Relaxed structures: Fm-3m Ni(100) on Pnma ScAlO3(100)

6 cells of Ni(100) on 1 of ScAlO3(100), with [011] along [001]; the film is strained by +0.4% and −2.4% in the plane and +1.1% along its normal. The learned potential PET-MAD placed the film on the substrate, for up to three pairs of terminations. DFT then relaxed up to 6 Å on each side of the interface, with the rest of the substrate held and the rest of the film rigid, and the same atoms of each slab alone.

The interface (Al14Ni42O42Sc14), relaxed in r2SCAN+rVV10:
112
Lattice="4.9255 0 0 0 7.1831 0 0 0 43.2" pbc="T T F"
O 3.264 0.16 6.835
O 3.263 3.433 6.835
O 0.538 1.796 7.367
Sc 2.614 5.389 7.435
Al 4.822 0.117 7.786
Sc 2.485 1.797 7.837
Al 4.822 3.475 7.786
O 4.576 5.387 7.759
O 1.48 4.022 8.671
O 1.48 6.753 8.672
O 4.004 0.423 9.355
O 4.003 3.168 9.353
Sc 0.152 5.387 9.922
O 1.853 1.795 10.02
Al 2.45 0.029 10.275
Al 2.449 3.563 10.275
O 3.044 5.386 10.449
Sc 4.826 1.796 10.683
O 0.958 4.037 11.318
O 0.96 6.739 11.318
O 3.404 0.435 11.883
O 3.404 3.157 11.883
Sc 2.359 5.387 12.536
O 0.585 1.796 12.676
Al 0 0 12.901
Al 0 3.592 12.901
O 4.34 5.387 13.126
Sc 2.567 1.796 13.266
O 1.522 4.026 13.919
O 1.522 6.748 13.919
O 3.984 0.435 14.495
O 3.984 3.157 14.495
Sc 0.104 5.387 15.148
O 1.878 1.796 15.288
Al 2.463 0 15.513
Al 2.463 3.592 15.513
O 3.048 5.387 15.738
Sc 4.822 1.796 15.878
O 0.941 4.026 16.531
O 0.941 6.748 16.531
O 3.404 0.435 17.107
O 3.404 3.157 17.107
Sc 2.359 5.387 17.76
O 0.585 1.796 17.9
Al 0 0 18.125
Al 0 3.592 18.125
O 4.34 5.387 18.349
Sc 2.567 1.796 18.49
O 1.522 4.026 19.142
O 1.522 6.748 19.142
O 3.978 0.436 19.718
O 3.98 3.147 19.718
Sc 0.109 5.379 20.349
O 1.882 1.789 20.531
Al 2.466 3.588 20.737
Al 2.466 7.168 20.738
O 3.067 5.377 20.964
Sc 4.815 1.786 21.107
O 0.928 4.027 21.728
O 0.928 6.724 21.721
O 3.424 0.403 22.351
O 3.42 3.16 22.355
Sc 2.386 5.359 22.98
O 0.517 1.777 23.115
Al 0.024 3.621 23.331
Al 0.028 7.113 23.326
Sc 2.49 1.77 23.674
O 4.305 5.366 23.687
O 1.588 3.898 24.237
O 1.594 6.813 24.22
Ni 4.069 5.295 25.736
Ni 1.606 5.317 25.766
Ni 4.011 0.548 25.93
Ni 1.548 0.56 25.923
Ni 1.547 2.888 25.921
Ni 4.009 2.865 25.922
Ni 0.324 1.709 27.643
Ni 2.773 1.71 27.647
Ni 0.32 4.126 27.595
Ni 2.817 4.128 27.585
Ni 0.324 6.473 27.593
Ni 2.816 6.472 27.588
Ni 1.559 0.496 29.353
Ni 4.023 0.501 29.372
Ni 1.559 2.91 29.354
Ni 4.022 2.908 29.373
Ni 1.565 5.295 29.352
Ni 4.026 5.296 29.372
Ni 0.33 1.703 31.116
Ni 2.793 1.703 31.116
Ni 0.33 4.098 31.116
Ni 2.793 4.098 31.116
Ni 0.33 6.492 31.116
Ni 2.793 6.492 31.116
Ni 1.561 0.506 32.869
Ni 4.024 0.506 32.869
Ni 1.561 2.901 32.869
Ni 4.024 2.901 32.869
Ni 1.561 5.295 32.869
Ni 4.024 5.295 32.869
Ni 0.33 1.703 34.623
Ni 2.793 1.703 34.623
Ni 0.33 4.098 34.623
Ni 2.793 4.098 34.623
Ni 0.33 6.492 34.623
Ni 2.793 6.492 34.623
Ni 1.561 0.506 36.376
Ni 4.024 0.506 36.376
Ni 1.561 2.901 36.376
Ni 4.024 2.901 36.376
Ni 1.561 5.295 36.376
Ni 4.024 5.295 36.376

The strained slab of Fm-3m Ni(100) alone (Ni42), relaxed in r2SCAN+rVV10:
42
Lattice="4.9255 0 0 0 7.1831 0 0 0 24" pbc="T T F"
Ni 1.566 0.476 6.779
Ni 4.029 0.476 6.779
Ni 1.566 2.871 6.779
Ni 4.029 2.871 6.779
Ni 1.566 5.265 6.779
Ni 4.029 5.265 6.779
Ni 0.335 1.673 8.478
Ni 2.797 1.673 8.478
Ni 0.335 4.068 8.478
Ni 2.797 4.068 8.478
Ni 0.335 6.462 8.478
Ni 2.797 6.462 8.478
Ni 1.566 0.476 10.246
Ni 4.029 0.476 10.246
Ni 1.566 2.871 10.246
Ni 4.029 2.871 10.246
Ni 1.566 5.265 10.246
Ni 4.029 5.265 10.246
Ni 0.335 1.673 12
Ni 2.797 1.673 12
Ni 0.335 4.068 12
Ni 2.797 4.068 12
Ni 0.335 6.462 12
Ni 2.797 6.462 12
Ni 1.566 0.476 13.754
Ni 4.029 0.476 13.754
Ni 1.566 2.871 13.754
Ni 4.029 2.871 13.754
Ni 1.566 5.265 13.754
Ni 4.029 5.265 13.754
Ni 0.335 1.673 15.507
Ni 2.797 1.673 15.507
Ni 0.335 4.068 15.507
Ni 2.797 4.068 15.507
Ni 0.335 6.462 15.507
Ni 2.797 6.462 15.507
Ni 1.566 0.476 17.26
Ni 4.029 0.476 17.26
Ni 1.566 2.871 17.26
Ni 4.029 2.871 17.26
Ni 1.566 5.265 17.26
Ni 4.029 5.265 17.26
